Relaxed structures: Pm-3m SrTl(100) on Fm-3m NaF(100)

5 cells of SrTl(100) on 8 of NaF(100), with [02-1] along [001]; the film is strained by +0.8% and +0.8% in the plane and −0.7% along its normal. The learned potential PET-MAD placed the film on the substrate, for up to three pairs of terminations. DFT then relaxed up to 6 Å on each side of the interface, with the rest of the substrate held and the rest of the film rigid, and the same atoms of each slab alone.

The interface (64 F, 64 Na, 15 Sr and 15 Tl atoms), relaxed in r2SCAN+rVV10:
158
Lattice="6.4288 6.4288 0 -6.4288 6.4288 0 0 0 43.2" pbc="T T F"
F -3.212 3.213 7.227
F 0.002 3.213 7.227
F -6.427 6.427 7.227
F -3.212 6.427 7.227
F 0.002 6.427 7.227
F 3.216 6.427 7.227
F -3.212 9.641 7.227
F 0.002 9.641 7.227
Na -1.607 4.819 7.263
Na 1.608 4.819 7.263
Na -4.821 8.033 7.263
Na -1.607 8.033 7.263
Na 1.608 8.033 7.263
Na 4.822 8.033 7.263
Na -1.607 11.248 7.263
Na 1.608 11.248 7.263
F -1.6 1.611 9.543
Na -3.209 3.217 9.537
Na 0.006 3.217 9.537
F -4.814 4.825 9.543
F -1.6 4.825 9.543
F 1.615 4.825 9.543
Na -6.423 6.432 9.537
Na -3.209 6.432 9.537
Na 0.006 6.432 9.537
Na 3.22 6.432 9.537
F -4.814 8.04 9.543
F -1.6 8.04 9.543
F 1.615 8.04 9.543
Na -3.209 9.646 9.537
Na 0.006 9.646 9.537
F -1.6 11.254 9.543
F 0 0 11.832
Na -1.607 1.607 11.832
Na 1.607 1.607 11.832
F -3.214 3.214 11.832
F 0 3.214 11.832
F 3.214 3.214 11.832
Na -4.822 4.822 11.832
Na -1.607 4.822 11.832
Na 1.607 4.822 11.832
Na 4.822 4.822 11.832
F -3.214 6.429 11.832
F 0 6.429 11.832
F 3.214 6.429 11.832
Na -1.607 8.036 11.832
Na 1.607 8.036 11.832
F 0 9.643 11.832
Na 0 0 14.105
F -1.607 1.607 14.105
F 1.607 1.607 14.105
Na -3.214 3.214 14.105
Na 0 3.214 14.105
Na 3.214 3.214 14.105
F -4.822 4.822 14.105
F -1.607 4.822 14.105
F 1.607 4.822 14.105
F 4.822 4.822 14.105
Na -3.214 6.429 14.105
Na 0 6.429 14.105
Na 3.214 6.429 14.105
F -1.607 8.036 14.105
F 1.607 8.036 14.105
Na 0 9.643 14.105
F 0 0 16.378
Na -1.607 1.607 16.378
Na 1.607 1.607 16.378
F -3.214 3.214 16.378
F 0 3.214 16.378
F 3.214 3.214 16.378
Na -4.822 4.822 16.378
Na -1.607 4.822 16.378
Na 1.607 4.822 16.378
Na 4.822 4.822 16.378
F -3.214 6.429 16.378
F 0 6.429 16.378
F 3.214 6.429 16.378
Na -1.607 8.036 16.378
Na 1.607 8.036 16.378
F 0 9.643 16.378
F -1.601 1.602 18.632
Na 0.005 3.222 18.632
F -1.614 4.827 18.634
Na 3.209 9.636 18.639
F 1.616 1.615 18.661
Na 3.219 3.224 18.688
F 1.614 4.83 18.664
Na -6.419 6.426 18.66
Na -3.222 6.432 18.663
Na -0.008 6.434 18.665
Na 3.22 6.428 18.664
F -1.615 8.043 18.685
F 1.599 8.03 18.67
Na -0.004 9.637 18.693
F -1.6 11.246 18.683
F 1.601 11.242 18.666
Na -1.588 1.608 20.88
Na 1.616 1.633 20.944
F 0.014 3.234 20.871
Na -1.627 4.819 20.883
Na 1.609 4.847 20.947
F 3.202 9.618 20.885
F 0.013 12.835 20.946
F -3.223 6.447 20.952
F 3.249 6.41 20.955
F -0.038 6.452 20.958
Na -1.632 8.034 20.99
Na 1.6 8.016 20.964
F -3.169 9.67 21.042
Na 1.606 11.221 20.959
Na -1.584 11.257 20.984
F -0.046 9.622 21.058
F -1.544 1.599 23.08
Na -0.015 3.263 23.113
F -1.661 4.814 23.081
Na 3.248 9.576 23.149
F 1.623 1.664 23.174
F 1.613 4.885 23.18
Na -3.286 6.366 23.248
Na -6.343 6.482 23.221
F 1.592 7.968 23.216
F 1.612 11.183 23.212
Na -0.056 6.378 23.272
Na 3.261 6.474 23.263
Na 3.148 3.294 23.416
Na 0.061 9.575 23.45
F -1.727 8.001 23.774
F -1.497 11.307 23.772
Sr -2.213 7.782 26.338
Sr -1.073 11.632 26.352
Sr 0.264 2.67 26.693
Sr -3.586 3.912 26.692
Sr 1.578 6.506 26.669
Tl 2.943 3.87 28.308
Tl -4.854 6.516 28.29
Tl 0.178 9.108 28.313
Tl -1.038 5.296 28.417
Tl 4.165 7.722 28.43
Sr 0.29 2.668 30.448
Sr -3.593 3.911 30.446
Sr 1.564 6.5 30.443
Sr -2.317 7.786 30.419
Sr -0.98 11.647 30.411
Tl 2.85 3.931 32.406
Tl -1.008 5.217 32.406
Tl -4.865 6.503 32.406
Tl 4.135 7.788 32.406
Tl 0.278 9.074 32.406
Sr 0.28 2.644 34.351
Sr -3.578 3.93 34.351
Sr 1.565 6.501 34.351
Sr -2.292 7.787 34.351
Sr -1.006 11.644 34.351
Tl 2.857 3.926 36.278
Tl -1.001 5.212 36.278
Tl -4.858 6.498 36.278
Tl 4.142 7.784 36.278
Tl 0.285 9.069 36.278

The strained slab of Pm-3m SrTl(100) alone (15 Sr and 15 Tl atoms), relaxed in r2SCAN+rVV10:
30
Lattice="6.4288 6.4288 0 -6.4288 6.4288 0 0 0 23.04" pbc="T T F"
Sr 0.286 2.652 6.715
Sr -3.574 3.942 6.714
Sr 1.568 6.512 6.719
Sr -2.285 7.797 6.72
Sr -1.005 11.655 6.717
Tl 2.854 3.941 8.527
Tl -1.001 5.223 8.524
Tl -4.86 6.511 8.524
Tl 4.142 7.801 8.521
Tl 0.287 9.087 8.526
Sr 0.284 2.654 10.599
Sr -3.572 3.94 10.599
Sr 1.57 6.512 10.599
Sr -2.287 7.796 10.599
Sr -1.002 11.655 10.599
Tl 2.856 3.94 12.592
Tl -1.001 5.226 12.592
Tl -4.859 6.512 12.592
Tl 4.142 7.798 12.592
Tl 0.285 9.083 12.592
Sr 0.286 2.653 14.537
Sr -3.571 3.939 14.537
Sr 1.572 6.51 14.537
Sr -2.285 7.796 14.537
Sr -1 11.653 14.537
Tl 2.863 3.935 16.464
Tl -0.994 5.221 16.464
Tl -4.851 6.507 16.464
Tl 4.149 7.793 16.464
Tl 0.292 9.079 16.464

The interface (64 F, 64 Na, 15 Sr and 15 Tl atoms), relaxed in r2SCAN+rVV10:
158
Lattice="6.4288 6.4288 0 -6.4288 6.4288 0 0 0 43.2" pbc="T T F"
F -3.212 3.213 7.208
F 0.002 3.213 7.208
Na -1.607 4.819 7.245
Na 1.608 4.819 7.245
F -6.427 6.427 7.208
F -3.212 6.427 7.208
F 0.002 6.427 7.208
F 3.216 6.427 7.208
Na -4.821 8.033 7.245
Na -1.607 8.033 7.245
Na 1.608 8.033 7.245
Na 4.822 8.033 7.245
F -3.212 9.641 7.208
F 0.002 9.641 7.208
Na -1.607 11.248 7.245
Na 1.608 11.248 7.245
F -1.6 1.611 9.525
Na -3.209 3.217 9.519
Na 0.006 3.217 9.519
F -4.814 4.825 9.525
F -1.6 4.825 9.525
F 1.615 4.825 9.525
Na -6.423 6.432 9.519
Na -3.209 6.432 9.519
Na 0.006 6.432 9.519
Na 3.22 6.432 9.519
F -4.814 8.04 9.525
F -1.6 8.04 9.525
F 1.615 8.04 9.525
Na -3.209 9.646 9.519
Na 0.006 9.646 9.519
F -1.6 11.254 9.525
F 0 0 11.813
Na -1.607 1.607 11.813
Na 1.607 1.607 11.813
F -3.214 3.214 11.813
F 0 3.214 11.813
F 3.214 3.214 11.813
Na -4.822 4.822 11.813
Na -1.607 4.822 11.813
Na 1.607 4.822 11.813
Na 4.822 4.822 11.813
F -3.214 6.429 11.813
F 0 6.429 11.813
F 3.214 6.429 11.813
Na -1.607 8.036 11.813
Na 1.607 8.036 11.813
F 0 9.643 11.813
Na 0 0 14.086
F -1.607 1.607 14.086
F 1.607 1.607 14.086
Na -3.214 3.214 14.086
Na 0 3.214 14.086
Na 3.214 3.214 14.086
F -4.822 4.822 14.086
F -1.607 4.822 14.086
F 1.607 4.822 14.086
F 4.822 4.822 14.086
Na -3.214 6.429 14.086
Na 0 6.429 14.086
Na 3.214 6.429 14.086
F -1.607 8.036 14.086
F 1.607 8.036 14.086
Na 0 9.643 14.086
F 0 0 16.359
Na -1.607 1.607 16.359
Na 1.607 1.607 16.359
F -3.214 3.214 16.359
F 0 3.214 16.359
F 3.214 3.214 16.359
Na -4.822 4.822 16.359
Na -1.607 4.822 16.359
Na 1.607 4.822 16.359
Na 4.822 4.822 16.359
F -3.214 6.429 16.359
F 0 6.429 16.359
F 3.214 6.429 16.359
Na -1.607 8.036 16.359
Na 1.607 8.036 16.359
F 0 9.643 16.359
F -1.599 1.601 18.637
F -1.605 4.82 18.637
F 1.609 8.026 18.637
Na 3.218 9.637 18.63
F 1.608 11.246 18.638
Na 0.006 3.215 18.652
F 1.613 4.819 18.656
Na -6.423 6.422 18.654
Na -3.214 6.428 18.65
Na 0.001 6.423 18.653
Na 3.222 6.42 18.653
F -4.819 8.036 18.653
F -1.607 8.033 18.653
Na -3.211 9.642 18.669
Na 0.001 9.637 18.652
F -1.602 11.244 18.657
Na -1.584 1.593 20.914
F 0.012 3.219 20.936
Na -1.606 4.819 20.921
F -3.217 6.425 20.93
F 0.002 6.415 20.944
F 3.235 6.406 20.942
Na 1.61 8.009 20.914
F 0.003 9.629 20.937
F 3.22 9.625 20.877
Na 1.612 11.24 20.924
F 0.009 12.84 20.947
Na 1.615 4.82 20.969
Na -4.819 8.035 20.955
Na -1.608 8.024 20.956
F -3.206 9.647 20.978
Na -1.591 11.235 20.971
Na 3.227 9.585 23.099
F -1.583 1.587 23.165
F 1.602 1.616 23.233
Na -0.024 3.221 23.236
F -1.628 4.8 23.184
Na -3.23 6.404 23.228
Na 3.255 6.448 23.231
F -1.612 8.017 23.239
F 1.623 7.995 23.167
Na 0.055 9.582 23.224
F 1.625 11.214 23.192
F 1.631 4.838 23.301
Na -6.391 6.431 23.266
Na -0.02 6.418 23.265
Na -3.219 9.61 23.3
F -1.565 11.215 23.334
Tl -3.186 4.019 26.082
Tl 1.956 5.427 26.135
Tl -1.191 10.813 26.067
Tl 0.755 2.323 26.358
Tl -2.278 7.33 26.386
Sr 4.363 7.321 27.965
Sr 0.599 8.542 28.024
Sr -0.718 4.766 28.244
Sr -4.752 5.999 28.275
Sr 3.13 3.401 28.473
Tl 0.421 2.134 30.127
Tl -3.32 3.387 30.067
Tl 1.836 6.094 30.131
Tl -1.988 7.255 30.133
Tl -0.758 11.169 30.169
Sr 3.094 3.439 32.099
Sr -0.763 4.724 32.099
Sr -4.62 6.01 32.099
Sr 4.38 7.296 32.099
Sr 0.523 8.582 32.099
Tl 0.524 2.156 34.217
Tl -3.334 3.442 34.217
Tl 1.81 6.013 34.217
Tl -2.048 7.299 34.217
Tl -0.762 11.156 34.217
Sr 3.094 3.437 36.031
Sr -0.763 4.723 36.031
Sr -4.62 6.008 36.031
Sr 4.38 7.294 36.031
Sr 0.523 8.58 36.031

The strained slab of Pm-3m SrTl(100) alone (15 Sr and 15 Tl atoms), relaxed in r2SCAN+rVV10:
30
Lattice="6.4288 6.4288 0 -6.4288 6.4288 0 0 0 24" pbc="T T F"
Tl 2.748 9.59 6.989
Tl 1.026 2.456 7.089
Tl 2.062 5.785 7.221
Tl -2.194 7.571 7.254
Tl -0.816 10.742 7.277
Sr -0.799 4.676 9.045
Sr -4.618 5.931 9.075
Sr 4.501 7.278 9.082
Sr 0.57 8.417 9.281
Sr 3.154 3.416 9.456
Tl 0.516 2.081 11.108
Tl -3.274 3.391 11.074
Tl 1.83 5.957 11.141
Tl -2.042 7.135 11.114
Tl -0.659 11.145 11.12
Sr 3.13 3.37 13.103
Sr -0.727 4.655 13.103
Sr -4.584 5.941 13.103
Sr 4.416 7.227 13.103
Sr 0.559 8.513 13.103
Tl 0.56 2.087 15.221
Tl -3.297 3.373 15.221
Tl 1.846 5.944 15.221
Tl -2.012 7.23 15.221
Tl -0.726 11.087 15.221
Sr 3.13 3.368 17.035
Sr -0.727 4.654 17.035
Sr -4.584 5.939 17.035
Sr 4.416 7.225 17.035
Sr 0.559 8.511 17.035
